Relaxed structures: P42/mnm SnO2(110) on F-43m AlP(110)

3 cells of SnO2(110) on 3 of AlP(110), with [1-10] along [1-1-2]; the film is strained by −0.4% and −1.6% in the plane and +0.8% along its normal. The learned potential PET-MAD placed the film on the substrate, for up to three pairs of terminations. DFT then relaxed up to 6 Å on each side of the interface, with the rest of the substrate held and the rest of the film rigid, and the same atoms of each slab alone.

The strained slab of P42/mnm SnO2(110) alone (72 O and 36 Sn atoms), relaxed in r2SCAN+rVV10:
108
Lattice="3.8633 5.4636 0 -7.7267 5.4636 0 0 0 33.6" pbc="T T F"
O 0.64 1.666 6.986
O -1.935 3.487 6.986
O -4.511 5.309 6.986
Sn -0.649 2.574 8.167
O 0.562 4.289 8.2
Sn -3.225 4.395 8.167
O -2.013 6.11 8.2
Sn -5.801 6.217 8.167
O 2.001 6.323 8.189
O -4.589 7.931 8.2
O -0.575 8.144 8.189
O -3.15 9.966 8.189
Sn 2.57 4.396 8.454
Sn -0.006 6.217 8.454
Sn -2.581 8.039 8.454
O 0.636 1.661 9.63
O -1.939 3.482 9.631
O -4.514 5.304 9.631
O 2.573 4.401 10.441
O -0.002 6.223 10.441
O -2.578 8.044 10.441
O -1.407 1.505 11.735
Sn 0.64 1.667 11.675
O -3.982 3.326 11.735
Sn -1.936 3.489 11.675
O 0.112 3.652 11.729
O -6.558 5.147 11.735
Sn -4.511 5.31 11.675
O -2.464 5.473 11.729
O -5.04 7.294 11.729
Sn 1.284 5.31 11.774
Sn -1.291 7.131 11.774
Sn -3.867 8.953 11.774
O 2.572 4.4 13.044
O -0.003 6.221 13.044
O -2.579 8.043 13.044
O 0.642 1.67 13.786
O -1.934 3.491 13.786
O -4.509 5.312 13.786
Sn -0.646 2.581 15.108
O 0.536 4.246 15.106
Sn -3.221 4.402 15.108
Sn 2.574 4.402 15.108
O -2.039 6.067 15.106
Sn -5.797 6.223 15.108
Sn -0.001 6.223 15.108
O 2.037 6.378 15.108
O -4.615 7.888 15.106
Sn -2.577 8.044 15.108
O -0.539 8.2 15.108
O -3.114 10.021 15.108
O 0.641 1.668 16.43
O -1.935 3.49 16.43
O -4.51 5.311 16.43
O 2.574 4.402 17.171
O -0.002 6.223 17.171
O -2.578 8.044 17.171
O -1.395 1.514 18.492
Sn 0.643 1.67 18.493
O -3.971 3.335 18.492
Sn -1.933 3.491 18.493
O 0.105 3.647 18.494
O -6.546 5.157 18.492
Sn -4.508 5.312 18.493
Sn 1.286 5.313 18.493
O -2.47 5.468 18.494
Sn -1.289 7.134 18.493
O -5.046 7.289 18.494
Sn -3.865 8.955 18.493
O 2.572 4.4 19.815
O -0.003 6.221 19.815
O -2.579 8.043 19.815
O 0.642 1.67 20.556
O -1.934 3.491 20.556
O -4.509 5.312 20.556
Sn -0.648 2.579 21.826
Sn -3.223 4.4 21.826
Sn -5.799 6.221 21.826
O 0.526 4.238 21.867
Sn 2.571 4.398 21.921
O -2.05 6.059 21.867
Sn -0.004 6.219 21.921
O 2.042 6.381 21.874
O -4.625 7.88 21.867
Sn -2.58 8.041 21.921
O -0.533 8.203 21.874
O -3.109 10.024 21.874
O 0.641 1.669 23.157
O -1.934 3.49 23.157
O -4.51 5.312 23.157
O 2.567 4.391 23.973
O -0.008 6.212 23.973
O -2.584 8.033 23.973
Sn 0.637 1.663 25.15
Sn -1.938 3.484 25.15
Sn -4.514 5.305 25.15
O -1.369 1.557 25.414
O -3.945 3.378 25.414
O 0.067 3.587 25.434
O -6.52 5.199 25.414
Sn 1.281 5.305 25.43
O -2.509 5.409 25.434
Sn -1.294 7.127 25.43
O -5.084 7.23 25.434
Sn -3.87 8.948 25.43
O 2.571 4.398 26.612
O -0.005 6.219 26.612
O -2.58 8.04 26.612
